Relaxed surfaces of TaBRu3 (Pm-3m)

Miller indices refer to the conventional cell with roughly a = 4.0 Å. A slab's termination, or an adsorbate's site, needn't be the most stable one. Unless it was free, the lattice is the bulk crystal's, which may come from another functional.

A (100) slab (4 B, 12 Ru and 4 Ta atoms), relaxed in r2SCAN with the first 10 atoms held:
20
Lattice="4.0421 0 0 0 4.0421 0 0 0 29.0475" pbc="T T F"
Ta 0 0 11.492
Ru 2.021 2.021 11.492
Ru 2.021 0 13.513
Ru 0 2.021 13.513
B 2.021 2.021 13.513
Ta 0 0 15.534
Ru 2.021 2.021 15.534
Ru 2.021 0 17.555
Ru 0 2.021 17.555
B 2.021 2.021 17.555
Ru 2.021 2.021 7.442
Ta 0 0 7.718
Ru 2.021 0 9.437
Ru 0 2.021 9.437
B 2.021 2.021 9.406
Ru 2.021 2.021 19.58
Ta 0 0 19.703
Ru 2.021 0 21.407
Ru 0 2.021 21.407
B 2.021 2.021 21.873

A (100) slab (8 B, 24 Ru and 8 Ta atoms), relaxed in r2SCAN:
40
Lattice="4.0421 0 0 0 8.0843 0 0 0 31.0685" pbc="T T F"
Ru 2.021 6.778 7.299
Ta 0 0.059 7.936
B 2.021 1.988 9.06
B 2.021 5.932 9.119
Ru 0 6.117 9.594
Ru 0 1.961 9.673
Ru 2.021 3.963 9.689
Ru 2.021 8.044 9.684
Ru 2.021 1.972 11.501
Ta 0 3.998 11.455
Ru 2.021 6.01 11.472
Ta 0 8.051 11.508
B 2.021 1.985 13.484
B 2.021 6.024 13.465
Ru 0 1.986 13.57
Ru 2.021 4.005 13.581
Ru 0 6.021 13.555
Ru 2.021 8.045 13.556
Ru 2.021 1.981 15.541
Ta 0 4.002 15.523
Ru 2.021 6.023 15.527
Ta 0 8.044 15.546
Ru 0 1.978 17.513
Ru 2.021 4.003 17.512
Ru 0 6.028 17.499
Ru 2.021 8.047 17.488
B 2.021 1.982 17.604
B 2.021 6.027 17.584
Ru 2.021 1.968 19.596
Ta 0 4.008 19.56
Ru 2.021 6.014 19.568
Ta 0 8.04 19.614
Ru 2.021 4.002 21.384
Ru 0 6.003 21.396
Ru 2.021 8.005 21.379
Ru 0 2.075 21.475
B 2.021 1.889 21.95
B 2.021 6.03 22.008
Ta 0 4.101 23.133
Ru 2.021 2.736 23.769

A (111) slab (12 B, 36 Ru and 12 Ta atoms), relaxed in r2SCAN:
60
Lattice="5.7164 0 0 0 9.9012 0 0 0 28.9023" pbc="T T F"
B 0 9.895 7.385
Ru 1.342 0.782 8.667
Ru 4.374 0.782 8.667
Ru 2.858 3.446 8.721
Ru 1.55 5.706 8.723
Ru 4.166 5.706 8.723
Ru 0 8.336 8.67
Ta 0 3.351 8.836
Ta 2.858 8.196 8.852
B 2.858 1.705 9.639
B 0 6.539 9.605
Ta 0 0 10.776
Ta 2.858 4.95 10.849
Ru 2.858 0.019 10.911
Ru 1.434 2.481 10.931
Ru 4.283 2.481 10.931
Ru 0 4.95 10.95
Ru 1.418 7.421 10.923
Ru 4.299 7.421 10.923
B 0 3.299 12.111
B 2.858 8.253 12.078
Ta 2.858 1.649 13.342
Ru 0 1.665 13.298
Ru 1.411 4.114 13.321
Ru 4.306 4.114 13.321
Ru 2.858 6.628 13.315
Ru 1.448 9.065 13.295
Ru 4.269 9.065 13.295
Ta 0 6.599 13.365
B 0 9.894 14.442
B 2.858 4.958 14.46
Ta 2.858 8.253 15.537
Ru 1.448 0.837 15.582
Ru 4.269 0.837 15.582
Ta 0 3.301 15.561
Ru 2.858 3.286 15.604
Ru 1.41 5.787 15.607
Ru 4.306 5.787 15.607
Ru 0 8.224 15.588
B 2.858 1.652 16.792
B 0 6.599 16.825
Ru 2.858 0.001 17.953
Ru 1.425 2.47 17.971
Ru 4.292 2.47 17.971
Ru 0 4.931 17.991
Ru 1.44 7.431 17.979
Ru 4.276 7.431 17.979
Ta 0 0 18.054
Ta 2.858 4.95 18.127
B 0 3.246 19.264
B 2.858 8.312 19.298
Ta 2.858 1.599 20.067
Ta 0 6.656 20.05
Ru 0 1.505 20.182
Ru 1.516 4.168 20.235
Ru 4.2 4.168 20.235
Ru 2.858 6.516 20.233
Ru 1.308 9.146 20.179
Ru 4.409 9.146 20.179
B 2.858 4.956 21.518

A (110) slab (10 B, 30 Ru and 10 Ta atoms), relaxed in r2SCAN:
50
Lattice="5.7164 0 0 0 8.0843 0 0 0 29.1911" pbc="T T F"
Ru 1.223 6.063 7.649
Ru 4.494 6.063 7.649
B 2.858 2.021 8.603
B 2.858 6.063 8.699
Ta 0 4.208 9.044
Ta 0 7.918 9.044
Ru 2.858 0.019 9.07
Ru 2.858 4.023 9.07
Ru 1.481 2.021 10.258
Ru 4.236 2.021 10.258
Ru 1.429 6.063 10.324
Ru 4.287 6.063 10.324
B 0 2.021 11.636
Ta 2.858 0.056 11.707
Ta 2.858 3.986 11.707
Ru 0 0.003 11.763
Ru 0 4.039 11.763
B 0 6.063 11.768
Ru 1.418 2.021 13.136
Ru 4.299 2.021 13.136
Ru 1.423 6.063 13.204
Ru 4.293 6.063 13.204
Ta 0 0 14.596
Ru 2.858 0 14.596
B 2.858 2.021 14.561
Ta 0 4.042 14.596
Ru 2.858 4.042 14.596
B 2.858 6.063 14.63
Ru 1.423 2.021 15.988
Ru 4.293 2.021 15.988
Ru 1.418 6.063 16.055
Ru 4.299 6.063 16.055
B 0 2.021 17.423
Ru 0 4.045 17.429
Ru 0 8.081 17.429
Ta 2.858 4.098 17.484
Ta 2.858 8.029 17.484
B 0 6.063 17.555
Ru 1.429 2.021 18.867
Ru 4.287 2.021 18.867
Ru 1.481 6.063 18.933
Ru 4.236 6.063 18.933
Ta 0 0.166 20.147
Ta 0 3.876 20.147
Ru 2.858 4.061 20.121
Ru 2.858 8.066 20.121
B 2.858 2.021 20.492
B 2.858 6.063 20.588
Ru 1.223 2.021 21.542
Ru 4.494 2.021 21.542

A (210) slab (6 B, 18 Ru and 6 Ta atoms), relaxed in r2SCAN with the first 13 atoms held:
30
Lattice="4.0421 0 0 0 9.0385 0 0 0 25.7462" pbc="T T F"
Ru 2.021 0 11.065
Ru 0 4.519 11.065
B 2.021 4.519 11.065
Ru 2.021 2.712 11.969
Ta 0 7.231 11.969
Ru 0 0.904 12.873
B 2.021 0.904 12.873
Ru 2.021 5.423 12.873
Ta 0 3.615 13.777
Ru 2.021 8.135 13.777
Ru 2.021 1.808 14.681
Ru 0 6.327 14.681
B 2.021 6.327 14.681
Ru 2.021 6.408 7.561
Ru 2.021 1.125 8.708
Ta 0 5.462 8.68
B 2.021 8.064 8.722
Ru 2.021 3.696 9.225
Ru 0 8.152 9.408
Ta 0 1.749 10.233
Ru 2.021 6.444 10.261
Ru 2.021 4.463 15.552
Ta 0 0.059 15.678
Ru 0 2.71 16.33
Ru 2.021 7.039 16.602
B 2.021 2.842 16.895
Ta 0 5.427 17.038
Ru 2.021 0.78 17.194
Ru 0 8.081 18.042
B 2.021 8.142 18.427

A (310) slab (18 B, 54 Ru and 18 Ta atoms), relaxed in r2SCAN:
90
Lattice="8.0843 0 0 0 12.7823 0 0 0 26.4041" pbc="T T F"
Ru 6.063 6.189 7.431
Ru 2.021 0.776 7.763
B 2.021 11.459 7.855
B 6.063 11.509 7.961
Ru 0.004 11.614 8.303
Ru 4.038 11.614 8.303
Ta 0.025 5.148 8.458
Ta 4.017 5.148 8.458
Ru 6.063 3.571 8.594
Ru 2.021 3.153 8.686
B 6.063 7.641 8.849
B 2.021 7.586 8.904
Ru 2.021 9.679 8.924
Ru 6.063 9.713 8.928
Ta 0.092 1.191 9.517
Ta 3.95 1.191 9.517
Ru 0.01 7.678 9.492
Ru 4.032 7.678 9.492
Ru 2.021 12.219 10.044
Ru 6.063 12.25 9.988
Ru 2.021 5.838 10.097
Ru 6.063 5.836 10.06
B 2.021 3.845 10.526
B 6.063 3.816 10.545
Ta 4.052 10.216 10.55
Ta 8.074 10.216 10.55
Ru 0.005 3.843 10.684
Ru 4.037 3.843 10.684
Ru 2.021 1.931 11.315
Ru 6.063 1.94 11.298
Ru 2.021 8.311 11.273
Ru 6.063 8.329 11.272
B 6.063 -0.001 11.946
Ru 4.044 0.058 11.934
Ru 8.083 0.058 11.934
Ta 4.048 6.485 11.899
Ta 8.079 6.485 11.899
B 2.021 12.767 11.973
Ru 6.063 4.44 12.538
Ru 2.021 4.419 12.56
Ru 2.021 10.882 12.635
Ru 6.063 10.891 12.606
Ta 0 2.556 13.202
Ta 4.042 2.556 13.202
Ru 0 8.948 13.202
B 2.021 8.941 13.204
Ru 4.042 8.948 13.202
B 6.063 8.954 13.2
Ru 6.063 0.694 13.845
Ru 2.021 7.004 13.798
Ru 6.063 7.013 13.769
Ru 2.021 0.673 13.866
B 6.063 5.128 14.431
Ru 0.002 5.055 14.47
B 2.021 5.113 14.459
Ru 4.041 5.055 14.47
Ta 0.006 11.41 14.505
Ta 4.036 11.41 14.505
Ru 2.021 3.173 15.106
Ru 6.063 3.182 15.089
Ru 2.021 9.567 15.132
Ru 6.063 9.585 15.131
Ru 4.048 1.27 15.72
Ru 8.079 1.27 15.72
B 2.021 1.297 15.859
B 6.063 1.268 15.878
Ta 0.01 7.68 15.854
Ta 4.032 7.68 15.854
Ru 2.021 12.059 16.344
Ru 6.063 12.057 16.307
Ru 2.021 5.645 16.417
Ru 6.063 5.676 16.36
Ta 4.135 3.922 16.887
Ta 7.992 3.922 16.887
Ru 4.052 10.218 16.912
Ru 8.074 10.218 16.912
Ru 2.021 8.182 17.476
Ru 6.063 8.216 17.48
B 6.063 10.31 17.501
B 2.021 10.254 17.555
Ru 6.063 1.96 17.718
Ru 2.021 1.542 17.81
Ta 4.067 12.748 17.946
Ta 8.059 12.748 17.946
Ru 4.046 6.282 18.101
Ru 8.08 6.282 18.101
B 2.021 6.386 18.443
B 6.063 6.436 18.549
Ru 6.063 4.337 18.641
Ru 2.021 11.706 18.973

A (211) slab (14 B, 42 Ru and 14 Ta atoms), relaxed in r2SCAN:
70
Lattice="5.7164 0 0 0 14.0023 0 0 0 26.4513" pbc="T T F"
Ru 1.454 0.155 7.68
Ru 4.262 0.155 7.68
B 0 12.707 8.008
B 0 5.861 8.16
Ta 0 2.2 8.448
Ru 2.858 2.231 8.383
Ru 2.858 8.494 8.411
Ta 0 9.685 8.643
Ru 1.332 4.795 9.239
Ru 4.384 4.795 9.239
B 2.858 10.31 9.16
Ru 1.412 11.806 9.276
Ru 4.304 11.806 9.276
Ru 0 7.247 9.614
B 2.858 3.592 9.79
Ru 0 0.071 9.911
Ta 2.858 0.083 9.914
Ta 2.858 6.899 10.177
Ru 1.49 9.389 10.736
Ru 4.226 9.389 10.736
Ru 1.436 2.401 10.78
Ru 4.281 2.401 10.78
Ta 0 4.676 11.521
B 0 8.205 11.484
Ta 0 11.671 11.512
B 0 1.18 11.558
Ru 2.858 4.636 11.626
Ru 2.858 11.609 11.59
Ru 1.43 0.019 12.404
Ru 4.287 0.019 12.404
Ru 1.409 7.026 12.393
Ru 4.308 7.026 12.393
Ru 0 2.334 13.226
Ta 2.858 2.334 13.226
Ru 0 9.335 13.226
Ta 2.858 9.335 13.226
B 2.858 12.797 13.171
B 2.858 5.873 13.28
Ru 1.43 4.649 14.047
Ru 4.287 4.649 14.047
Ru 1.409 11.644 14.059
Ru 4.308 11.644 14.059
Ru 2.858 0.031 14.825
B 0 3.487 14.894
Ta 0 6.998 14.939
Ru 2.858 7.061 14.861
Ta 0 13.993 14.93
B 0 10.465 14.968
Ru 1.436 2.266 15.672
Ru 4.281 2.266 15.672
Ru 1.49 9.281 15.715
Ru 4.226 9.281 15.715
Ta 2.858 11.77 16.275
Ru 0 4.596 16.54
Ta 2.858 4.584 16.538
B 2.858 1.075 16.662
Ru 0 11.423 16.837
Ru 1.412 6.864 17.176
Ru 4.304 6.864 17.176
Ru 1.332 13.875 17.212
Ru 4.384 13.875 17.212
B 2.858 8.36 17.291
Ta 0 8.985 17.809
Ta 0 2.467 18.003
Ru 2.858 10.176 18.041
Ru 2.858 2.437 18.068
B 0 12.809 18.292
B 0 5.963 18.443
Ru 1.454 4.512 18.771
Ru 4.262 4.512 18.771

A (221) slab (16 B, 48 Ru and 16 Ta atoms), relaxed in r2SCAN:
80
Lattice="5.7164 0 0 0 17.1493 0 0 0 25.679" pbc="T T F"
Ru 0 16.136 7.598
Ta 2.858 16.024 7.767
B 0 0.976 7.869
B 2.858 9.506 8.05
Ru 1.315 13.9 8.217
Ru 4.401 13.9 8.217
Ru 1.637 5.192 8.303
Ru 4.079 5.192 8.303
Ru 2.858 11.345 8.867
Ru 0 2.742 8.96
Ta 2.858 2.967 9.011
Ta 0 11.509 9.011
B 0 4.767 9.269
B 2.858 13.317 9.309
Ru 1.399 0.478 9.428
Ru 4.317 0.478 9.428
Ru 1.506 9.082 9.489
Ru 4.211 9.082 9.489
Ta 0 15.264 10.026
Ta 2.858 6.627 10.194
Ru 2.858 15.225 10.154
Ru 0 6.585 10.282
B 0 8.532 10.734
B 2.858 0.007 10.762
Ru 1.41 4.279 10.832
Ru 4.306 4.279 10.832
Ru 1.439 12.83 10.802
Ru 4.278 12.83 10.802
Ta 2.858 10.429 11.33
Ru 0 10.469 11.424
Ta 0 1.904 11.469
Ru 2.858 1.907 11.477
B 2.858 3.817 12.188
Ru 1.412 8.099 12.169
Ru 4.304 8.099 12.169
B 0 12.362 12.168
Ru 1.445 16.693 12.163
Ru 4.271 16.693 12.163
Ru 2.858 5.739 12.825
Ta 0 5.754 12.796
Ru 0 14.269 12.854
Ta 2.858 14.253 12.883
Ru 1.413 3.315 13.516
Ru 4.303 3.315 13.516
B 2.858 7.645 13.511
Ru 1.446 11.909 13.51
Ru 4.271 11.909 13.51
B 0 16.19 13.491
Ru 0 0.952 14.202
Ta 2.858 0.954 14.211
Ru 2.858 9.538 14.255
Ta 0 9.578 14.349
Ru 1.448 15.728 14.847
Ru 4.268 15.728 14.847
B 0 2.851 14.917
Ru 1.419 7.178 14.877
Ru 4.297 7.178 14.877
B 2.858 11.476 14.945
Ru 2.858 13.423 15.397
Ru 0 4.783 15.525
Ta 0 13.38 15.485
Ta 2.858 4.744 15.653
Ru 1.352 10.925 16.19
Ru 4.364 10.925 16.19
Ru 1.459 2.38 16.251
Ru 4.258 2.38 16.251
B 0 6.69 16.37
B 2.858 15.24 16.41
Ru 2.858 0.116 16.719
Ta 2.858 8.499 16.668
Ta 0 17.041 16.668
Ru 0 8.663 16.812
Ru 1.221 14.815 17.376
Ru 4.495 14.815 17.376
Ru 1.543 6.107 17.462
Ru 4.173 6.107 17.462
B 0 10.501 17.629
B 2.858 1.883 17.81
Ta 0 3.984 17.912
Ru 2.858 3.871 18.081

A (100) slab (16 B, 48 Ru and 16 Ta atoms), relaxed in r2SCAN:
80
Lattice="5.7164 0 0 0 11.4329 0 0 0 31.0685" pbc="T T F"
Ru 2.858 0.944 7.126
Ru 0 1.914 7.126
Ta 2.858 3.1 8.044
Ta 0 11.191 8.044
B 0 3.029 8.815
B 2.858 11.262 8.815
B 2.858 5.7 9.184
B 0 8.591 9.184
Ru 1.429 1.429 9.508
Ru 4.287 1.429 9.508
Ru 1.409 4.298 9.735
Ru 4.308 4.298 9.735
Ru 1.429 7.146 9.697
Ru 4.287 7.146 9.697
Ru 1.45 9.993 9.735
Ru 4.267 9.993 9.735
Ru 2.858 0.119 11.439
Ru 0 2.739 11.439
Ta 2.858 2.866 11.492
Ta 0 5.82 11.496
Ru 2.858 5.769 11.533
Ru 0 8.522 11.533
Ta 2.858 8.471 11.496
Ta 0 11.425 11.492
B 2.858 0 13.413
B 0 2.858 13.413
B 2.858 5.714 13.526
B 0 8.577 13.526
Ru 1.429 1.429 13.577
Ru 4.287 1.429 13.577
Ru 1.44 4.274 13.551
Ru 4.277 4.274 13.551
Ru 1.429 7.146 13.593
Ru 4.287 7.146 13.593
Ru 1.419 10.017 13.551
Ru 4.298 10.017 13.551
Ru 0 2.879 15.506
Ta 2.858 2.874 15.511
Ta 0 11.417 15.511
Ru 2.858 11.412 15.506
Ta 0 5.701 15.557
Ru 2.858 5.695 15.562
Ru 0 8.596 15.562
Ta 2.858 8.59 15.557
Ru 1.429 1.429 17.475
Ru 4.287 1.429 17.475
B 0 2.86 17.542
Ru 1.419 4.3 17.518
Ru 4.298 4.3 17.518
Ru 1.429 7.146 17.491
Ru 4.287 7.146 17.491
Ru 1.44 9.991 17.518
Ru 4.277 9.991 17.518
B 2.858 11.431 17.542
B 2.858 5.717 17.655
B 0 8.574 17.655
Ru 2.858 0.052 19.536
Ru 0 2.806 19.536
Ta 0 0.103 19.573
Ta 2.858 2.755 19.573
Ta 0 5.709 19.577
Ru 2.858 5.836 19.63
Ru 0 8.455 19.63
Ta 2.858 8.582 19.577
Ru 1.45 4.277 21.333
Ru 4.267 4.277 21.333
Ru 1.409 10.015 21.333
Ru 4.308 10.015 21.333
Ru 1.429 1.429 21.371
Ru 4.287 1.429 21.371
Ru 1.429 7.146 21.56
Ru 4.287 7.146 21.56
B 0 2.875 21.885
B 2.858 11.417 21.885
B 2.858 5.546 22.254
B 0 8.745 22.254
Ta 0 5.475 23.024
Ta 2.858 8.817 23.024
Ru 2.858 6.66 23.943
Ru 0 7.631 23.943
